Relaxed structures from a DFT study of F on O's site next to Si on Hf's site in HfZrO4 (Pc)

They can include metastable forms and reference structures, such as a clean host or a free molecule. Learned potentials proposed many of the starting structures, and made any amorphous part.

A periodic cell (FHf23O95SiZr24, charge -1), relaxed in r2SCAN:
144
Lattice="-5.2808 -10.1022 5.078 -5.2348 5.0511 -10.1561 5.2962 -5.0511 -10.1561" pbc="T T T"
Zr -0.059 -1.202 -17.727
O -1.351 -4.859 -16.503
O -1.371 0.189 -16.494
O -3.281 -2.87 -15.916
O -0.653 -2.165 -15.893
Hf -2.409 -6.212 -15.241
Hf 0.226 -3.876 -15.227
Hf -2.412 -1.17 -15.225
O -3.809 -5.26 -13.965
O -1.18 -4.829 -13.997
O -3.799 -0.174 -13.972
O -1.169 0.207 -13.969
O -1.863 -7.256 -13.479
O -4.526 -7.935 -13.411
O -4.56 -2.87 -13.428
O 0.745 -2.841 -13.426
O -1.904 -2.142 -13.368
Zr -2.744 -8.914 -12.693
Zr -5.401 -6.239 -12.688
Zr -2.793 -3.872 -12.692
Zr 2.514 -3.849 -12.682
Zr -0.11 -1.158 -12.706
Zr -2.749 1.183 -12.684
Zr -0.218 -6.195 -12.639
F 1.625 -5.737 -11.598
O -1.673 -5.13 -11.586
O -3.995 -10.283 -11.398
O -1.377 -9.908 -11.406
O -4.154 -5.192 -11.401
O 3.91 -4.835 -11.371
O -4.001 -0.201 -11.414
O -1.375 0.202 -11.407
O -3.335 -7.901 -10.889
O -5.986 -7.251 -10.857
O 1.961 -2.817 -10.863
O -5.968 -2.197 -10.891
O -3.305 2.182 -10.86
O -0.637 -7.237 -10.83
O -3.293 -2.872 -10.838
O -0.576 -2.08 -10.777
Si 0.39 -3.408 -10.251
Hf -2.423 -11.271 -10.156
Hf -5.063 -8.912 -10.156
Hf 0.216 -8.926 -10.121
Hf 2.93 -6.301 -10.057
Hf -2.469 -6.213 -10.11
Hf -5.109 -3.87 -10.142
Hf -2.413 -1.189 -10.139
Hf -5.039 1.149 -10.149
O -3.808 -10.283 -8.887
O -1.171 -9.957 -8.88
O -3.898 -5.266 -8.887
O -6.486 -4.857 -8.888
O 4.144 -4.902 -8.863
O -3.793 -0.193 -8.89
O -6.434 0.167 -8.897
O -1.158 0.191 -8.868
O 1.547 -5.363 -8.846
O -1.332 -4.907 -8.846
O 0.725 -2.865 -8.574
O -1.916 -12.301 -8.34
O 0.713 -7.963 -8.289
O -4.555 -7.933 -8.337
O -1.888 -7.291 -8.349
O 3.428 -7.277 -8.274
O -7.194 -7.221 -8.348
O -4.548 -2.883 -8.341
O -7.18 -2.179 -8.347
O -1.926 -2.147 -8.307
O -4.527 2.156 -8.338
Zr -0.144 -6.169 -7.696
Zr 2.482 -3.92 -7.666
Zr -0.118 -11.297 -7.6
Zr -2.761 -8.922 -7.605
Zr 2.486 -8.941 -7.615
Zr -5.414 -6.225 -7.615
Zr -8.035 -3.872 -7.616
Zr -2.758 -3.9 -7.648
Zr -5.391 -1.191 -7.61
Zr -0.133 -1.216 -7.622
Zr -2.748 1.178 -7.608
O -4.005 -10.278 -6.33
O 1.248 -10.288 -6.329
O -1.371 -9.899 -6.33
O -9.277 -5.244 -6.327
O -4.017 -5.235 -6.331
O 1.23 -5.227 -6.338
O -6.652 -4.858 -6.33
O -1.375 -4.838 -6.32
O -4.021 -0.19 -6.329
O -1.401 0.184 -6.317
O 1.869 -2.827 -5.895
O -0.698 -12.281 -5.779
O -3.332 -7.905 -5.778
O -5.964 -7.242 -5.787
O -0.699 -7.219 -5.788
O -8.605 -2.85 -5.798
O -3.335 -2.857 -5.758
O -5.966 -2.188 -5.802
O -0.712 -2.188 -5.799
O -3.337 2.204 -5.803
Hf 0.198 -13.976 -5.072
Hf -2.412 -11.224 -5.053
Hf -5.072 -8.927 -5.074
Hf 0.189 -8.894 -5.088
Hf -7.698 -6.226 -5.073
Hf -2.434 -6.213 -5.083
Hf -5.06 -3.854 -5.052
Hf 0.178 -3.879 -5.082
Hf -2.459 -1.176 -5.06
O -3.816 -10.275 -3.801
O -1.193 -9.895 -3.803
O -9.067 -5.239 -3.801
O -3.821 -5.226 -3.8
O -6.448 -4.872 -3.808
O -1.2 -4.849 -3.803
O -3.85 -0.143 -3.795
O -1.211 0.192 -3.791
O -1.925 -12.294 -3.285
O -4.573 -7.923 -3.261
O -7.194 -7.221 -3.259
O -1.947 -7.204 -3.258
O 0.71 -2.866 -3.275
O -1.923 -2.172 -3.252
O -4.568 -2.866 -3.209
Zr -2.795 -8.899 -2.524
Zr -5.41 -6.225 -2.533
Zr -0.158 -6.219 -2.546
Zr -2.794 -3.853 -2.508
Zr -0.151 -1.174 -2.529
O -4.079 -10.277 -1.26
O -1.481 -9.932 -1.252
O -1.389 -4.87 -1.262
O -4.044 -5.258 -1.247
O -3.366 -7.909 -0.694
O -5.994 -7.246 -0.71
O -0.67 -2.206 -0.708
O -3.26 -2.992 -0.559
Hf -2.498 -11.29 -0.013
Hf -5.111 -8.932 0.002
Hf -2.459 -6.218 -0.004
O -3.865 -10.298 1.266
O -3.843 -5.282 1.285
O -4.592 -7.951 1.829
